Relaxed structures from a DFT study of N on O's site in amorphous In-Ga-Zn oxide (In:Ga:Zn = 2:1:1)

They can include metastable forms and reference structures, such as a clean host or a free molecule. Learned potentials proposed many of the starting structures, and made any amorphous part.

A periodic cell (Ga18In36NO98Zn18, charge -1), relaxed in HSE06:
171
Lattice="12.9428 0 0 0 12.9428 0 0 0 12.9428" pbc="T T T"
O 8.739 11.625 0.038
O 1.863 2.603 0.244
O 9.219 3.966 0.189
O 6.963 8.875 0.182
O 2.489 12.496 0.522
O 10.098 0.953 0.608
In 12.386 9.339 0.55
O 9.915 8.662 0.739
Zn 5.456 10.089 0.711
In 3.66 1.3 0.83
O 12.273 2.931 0.875
In 1.437 6.27 0.875
Zn 7.008 7.116 0.888
Zn 8.453 9.932 0.94
In 4.989 4.884 1.084
O 3.635 9.51 1.247
O 11.306 11.247 1.182
O 6.081 11.75 1.4
Ga 0.913 2.858 1.947
Ga 8.769 4.553 1.916
Zn 2.617 11.16 1.883
Zn 9.376 12.379 1.887
In 7.093 2.057 1.995
O 12.41 7.756 1.971
In 10.832 2.082 2.142
O 10.754 5.206 2.065
O 5.472 6.826 2.075
O 0.831 10.287 2.097
O 6.766 4.179 2.22
O 8.307 6.367 2.217
O 1.003 4.715 2.291
In 10.294 7.26 2.258
O 5.087 1.71 2.382
Ga 12.367 11.538 2.645
O 2.373 2.014 2.802
O 9.023 2.91 2.788
O 3.79 4.67 2.758
O 2.283 7.052 2.78
O 8.426 10.652 2.818
O 7.802 0.326 2.918
In 4.139 8.187 2.972
Ga 6.751 11.603 3.087
O 0.349 0.058 3.176
In 0.923 8.603 3.278
O 10.567 0.344 3.366
Zn 12.127 4.653 3.358
O 12.414 2.714 3.456
O 5.413 9.823 3.459
O 3.108 12.123 3.477
Ga 2.216 5.296 3.559
In 6.431 5.798 3.681
In 4.254 2.982 3.804
Ga 2.012 0.558 3.908
O 11.602 10.455 3.902
O 10.103 7.786 4.287
In 9.591 10.066 4.497
In 8.877 0.95 4.615
O 2.778 9.216 4.597
O 0.016 5.747 4.672
O 5.024 7.145 4.685
In 12.141 0.968 4.803
O 6.046 12.073 4.762
In 4.124 10.964 4.876
Zn 6.132 8.725 4.957
O 5.442 4.407 5.056
O 2.589 4.462 5.123
O 0.209 8.6 5.138
O 7.287 2.254 5.248
O 7.874 5.571 5.226
Zn 11.69 7.27 5.219
O 4.072 1.762 5.432
O 7.904 9.178 5.416
Zn 5.844 0.948 5.513
O 1.266 1.298 5.5
O 8.812 11.95 5.584
O 10.431 1.758 5.741
Zn 8.697 7.339 5.677
Ga 12.406 10.313 5.675
Ga 7.058 3.979 5.911
O 12.52 12.14 5.945
In 4.101 5.8 6.196
Ga 2.036 8.662 6.272
Ga 0.619 5.679 6.441
O 2.141 6.795 6.44
O 10.761 9.834 6.356
O 5.388 9.922 6.378
O 3.049 11.977 6.37
In 2.473 2.783 6.499
In 7.154 11.034 6.612
Zn 1.217 12.563 6.853
O 12.081 6.707 7.047
Zn 10.155 11.518 7.038
O 0.759 9.821 7.146
O 5.949 12.926 7.354
Ga 9.998 1.73 7.526
O 0.884 4.181 7.517
O 5.29 6.97 7.49
O 3.67 4.231 7.628
O 8.71 7.587 7.614
Ga 4.053 12.836 7.643
O 6.838 4.35 7.726
Ga 4.98 8.798 7.84
O 3.169 9.013 7.788
Zn 12.52 8.385 7.928
O 2.883 1.345 8.032
O 8.202 1.819 8.019
O 10.476 0.077 8.095
O 10.437 3.344 8.223
O 8.618 10.739 8.179
In 7.149 6.438 8.339
Zn 5.178 3.608 8.659
Ga 6.879 0.838 8.808
Zn 10.565 6.457 8.814
Ga 9.08 9.039 8.764
O 0.956 12.224 8.818
Zn 8.538 3.639 8.871
Zn 2.245 4.727 8.9
O 6.379 9.185 8.897
In 2.112 10.413 8.935
O 12.895 1.725 9.011
O 10.862 8.478 9.01
O 3.971 11.596 8.956
In 12.205 3.717 9.203
O 8.909 5.536 9.343
O 5.521 1.873 9.44
Ga 1.708 1.239 9.457
In 11.902 0.018 9.621
O 12.209 5.745 9.613
O 0.753 8.693 9.621
Zn 9.121 12.098 9.794
O 7.348 12.727 10.231
O 1.583 3.119 10.343
O 2.433 5.919 10.347
O 6.567 6.706 10.3
In 12.102 9.771 10.399
N 10.819 11.307 10.421
O 4.672 4.219 10.505
O 8.672 8.792 10.641
O 10.057 0.813 10.755
O 7.776 3.354 10.753
In 0.546 6.854 10.832
O 2.418 0.461 10.937
In 6.489 8.97 10.935
In 4.207 12.143 10.892
In 4.633 6.228 11.076
O 2.608 10.739 11.079
O 11.395 3.358 11.219
In 7.992 5.382 11.31
O 4.497 8.228 11.343
In 5.892 2.502 11.436
O 5.661 10.817 11.732
O 12.774 0.326 11.761
In 2.867 3.932 11.759
O 11.703 8.235 11.751
In 0.133 2.347 11.947
Ga 9.866 8.071 11.872
In 9.246 2.212 11.952
Ga 1.383 12.15 11.979
O 5.015 0.608 12.147
O 9.679 6.288 12.123
O 0.254 10.647 12.097
In 2.915 9.101 12.242
In 10.789 12.295 12.318
O 0.156 5.457 12.429
In 6.907 12.475 12.436
O 6.347 5.675 12.63
O 1.299 7.977 12.646
In 11.162 4.821 12.766
O 7.349 1.635 12.887
O 4.524 3.118 12.934
O 3.304 5.659 12.917
